Relaxed crystal structures

ZrGeSi (P-6m2), relaxed in r2SCAN:
{"group": "P-6m2", "cell": {"a": 4.163, "c": 3.554}, "sites": [["Zr", "1a", 0, 0, 0], ["Ge", "1d", "1/3", "2/3", 0.5], ["Si", "1f", "2/3", "1/3", 0.5]]}
